Relaxed surfaces of LaPd3 (Pm-3m)

Miller indices refer to the conventional cell with roughly a = 4.2 Å. A slab's termination, or an adsorbate's site, needn't be the most stable one. Unless it was free, the lattice is the bulk crystal's, which may come from another functional.

A (111) slab with CO added as an adsorbate (1 C, 4 La, 1 O and 12 Pd atoms), relaxed in RPBE with the first 8 atoms held:
18
Lattice="6.0459 0 0 3.023 5.2359 0 0 0 23.0447" pbc="T T F"
La 0 0 6.446
Pd 3.023 0.027 6.682
Pd 1.535 2.605 6.682
Pd 4.511 2.605 6.682
Pd 1.473 0.85 9.017
Pd 4.573 0.85 9.017
Pd 3.023 3.536 9.017
La 6.046 3.491 9.064
La 3.042 1.75 11.412
Pd 6.068 1.707 11.564
Pd 4.518 4.391 11.565
Pd 7.617 4.391 11.561
Pd 3.055 0.024 13.924
Pd 1.553 2.621 13.924
Pd 4.549 2.616 13.925
La 0.029 0.008 14.066
C 3.043 1.756 15.191
O 3.042 1.756 16.392

A (111) slab with CO added as an adsorbate (1 C, 4 La, 1 O and 12 Pd atoms), relaxed in RPBE with the first 8 atoms held:
18
Lattice="6.0459 0 0 3.023 5.2359 0 0 0 23.0447" pbc="T T F"
La 0 0 6.446
Pd 3.023 0.027 6.682
Pd 1.535 2.605 6.682
Pd 4.511 2.605 6.682
Pd 1.473 0.85 9.017
Pd 4.573 0.85 9.017
Pd 3.023 3.536 9.017
La 6.046 3.491 9.064
La 3.053 1.727 11.428
Pd 6.06 1.7 11.539
Pd 4.513 4.374 11.515
Pd 7.605 4.373 11.539
Pd 1.665 2.531 13.834
Pd 4.715 2.639 13.997
Pd 6.121 5.071 13.996
La 3.038 5.229 14.102
C 5.496 3.81 15.552
O 5.788 3.642 16.682

A (111) slab with CO added as an adsorbate (1 C, 4 La, 1 O and 12 Pd atoms), relaxed in RPBE with the first 8 atoms held:
18
Lattice="6.0459 0 0 3.023 5.2359 0 0 0 23.0447" pbc="T T F"
La 0 0 6.446
Pd 3.023 0.027 6.682
Pd 1.535 2.605 6.682
Pd 4.511 2.605 6.682
Pd 1.473 0.85 9.017
Pd 4.573 0.85 9.017
Pd 3.023 3.536 9.017
La 6.046 3.491 9.064
La 3.014 1.741 11.443
Pd 7.621 4.401 11.502
Pd 6.018 1.721 11.567
Pd 4.499 4.352 11.567
Pd 3.097 0.028 13.822
Pd 1.571 2.669 13.822
Pd 4.736 2.735 14.021
La 0.031 0.019 14.069
C 4.514 2.608 15.915
O 4.349 2.513 17.064

A (111) slab (6 La and 18 Pd atoms), relaxed in r2SCAN:
24
Lattice="5.9415 0 0 2.9708 5.1455 0 0 0 27.7681" pbc="T T F"
La 0 0 7.672
Pd 2.971 0.038 7.936
Pd 1.519 2.554 7.936
Pd 4.423 2.554 7.936
Pd 1.454 0.84 10.241
Pd 4.487 0.84 10.241
Pd 2.971 3.466 10.241
La 5.942 3.43 10.269
La 2.971 1.715 12.656
Pd 5.942 1.707 12.682
Pd 4.449 4.292 12.682
Pd 7.434 4.292 12.682
La 0 0 15.112
Pd 2.971 0.008 15.086
Pd 1.492 2.569 15.086
Pd 4.449 2.569 15.086
Pd 1.516 0.876 17.527
Pd 4.425 0.876 17.527
Pd 2.971 3.394 17.527
La 5.942 3.43 17.499
Pd 5.942 1.677 19.832
Pd 4.423 4.307 19.832
Pd 7.46 4.307 19.832
La 2.971 1.715 20.096

A (110) slab (10 La and 30 Pd atoms), relaxed in r2SCAN:
40
Lattice="5.9415 0 0 0 8.4026 0 0 0 30.4938" pbc="T T F"
Pd 1.574 6.302 8.125
Pd 4.368 6.302 8.125
La 0 0.009 9.22
La 0 4.192 9.22
Pd 2.971 0.016 9.422
Pd 2.971 4.185 9.422
Pd 1.457 2.101 10.72
Pd 4.484 2.101 10.72
Pd 1.445 6.302 10.857
Pd 4.496 6.302 10.857
Pd 0 0.025 12.236
Pd 0 4.176 12.236
La 2.971 0.007 12.29
La 2.971 4.194 12.29
Pd 1.474 2.101 13.765
Pd 4.468 2.101 13.765
Pd 1.482 6.302 13.766
Pd 4.46 6.302 13.766
La 0 0 15.247
Pd 2.971 0 15.247
La 0 4.201 15.247
Pd 2.971 4.201 15.247
Pd 1.482 2.101 16.728
Pd 4.46 2.101 16.728
Pd 1.474 6.302 16.729
Pd 4.468 6.302 16.729
La 2.971 4.208 18.204
La 2.971 8.396 18.204
Pd 0 4.227 18.258
Pd 0 8.377 18.258
Pd 1.445 2.101 19.636
Pd 4.496 2.101 19.636
Pd 1.457 6.302 19.774
Pd 4.484 6.302 19.774
Pd 2.971 4.218 21.072
Pd 2.971 8.386 21.072
La 0 4.211 21.274
La 0 8.393 21.274
Pd 1.574 2.101 22.369
Pd 4.368 2.101 22.369

A (221) slab (8 La and 24 Pd atoms), relaxed in r2SCAN:
32
Lattice="5.9415 0 0 2.9708 8.9123 0 0 0 26.8434" pbc="T T F"
Pd 0.742 1.214 8.462
La 5.926 7.854 8.486
Pd 2.904 7.622 8.608
Pd 4.508 5.488 9.345
Pd 7.385 5.444 9.359
La 2.981 2.975 9.643
Pd 5.912 3.202 10
Pd 4.581 0.558 10.417
Pd 1.749 0.414 10.753
La 3.02 6.926 11.405
Pd 6.011 6.918 11.376
Pd 1.585 4.433 12.051
Pd 4.476 4.45 12.058
Pd 3.079 2.012 12.596
La 6.023 2.008 12.648
Pd 7.459 8.449 13.365
Pd 4.488 8.386 13.479
Pd 3.079 5.91 14.248
La 6.023 5.914 14.196
Pd 1.585 3.489 14.793
Pd 4.476 3.472 14.785
La 3.02 0.996 15.439
Pd 6.011 1.004 15.467
Pd 7.69 7.508 16.091
Pd 4.581 7.364 16.426
Pd 5.912 4.721 16.844
La 2.981 4.947 17.2
Pd 4.508 2.434 17.498
Pd 1.443 2.478 17.484
Pd 2.904 0.3 18.235
La 5.926 0.068 18.357
Pd 6.683 6.708 18.381

A (211) slab (14 La and 42 Pd atoms), relaxed in r2SCAN:
56
Lattice="5.9415 0 0 0 14.5537 0 0 0 27.6462" pbc="T T F"
Pd 1.455 0.126 8.078
Pd 4.487 0.126 8.078
La 0 2.479 8.512
La 0 9.861 8.699
Pd 2.971 2.5 8.871
Pd 2.971 10.064 9.066
Pd 1.407 12.237 9.502
Pd 4.535 12.237 9.502
Pd 1.472 4.815 9.601
Pd 4.47 4.815 9.601
La 2.971 7.238 10.174
Pd 0 7.318 10.34
La 2.971 0.037 10.498
Pd 0 0.062 10.495
Pd 1.452 2.453 11.279
Pd 4.489 2.453 11.279
Pd 1.435 9.633 11.263
Pd 4.506 9.633 11.263
La 0 4.884 12.102
Pd 2.971 4.886 12.088
La 0 12.109 12.111
Pd 2.971 12.082 12.105
Pd 1.518 7.294 12.922
Pd 4.424 7.294 12.922
Pd 1.485 14.533 13.014
Pd 4.457 14.533 13.014
Pd 0 2.426 13.823
La 2.971 2.426 13.823
Pd 0 9.702 13.823
La 2.971 9.702 13.823
Pd 1.485 4.872 14.633
Pd 4.457 4.872 14.633
Pd 1.518 12.111 14.724
Pd 4.424 12.111 14.724
La 0 7.296 15.535
Pd 2.971 7.323 15.541
La 0 14.521 15.545
Pd 2.971 14.519 15.558
Pd 1.452 2.399 16.367
Pd 4.489 2.399 16.367
Pd 1.435 9.772 16.383
Pd 4.506 9.772 16.383
La 2.971 4.814 17.148
Pd 0 4.789 17.151
Pd 0 12.086 17.306
La 2.971 12.167 17.472
Pd 1.472 0.037 18.045
Pd 4.47 0.037 18.045
Pd 1.407 7.168 18.144
Pd 4.535 7.168 18.144
Pd 2.971 9.341 18.58
Pd 2.971 2.351 18.775
La 0 9.544 18.947
La 0 2.372 19.134
Pd 1.455 4.725 19.568
Pd 4.487 4.725 19.568
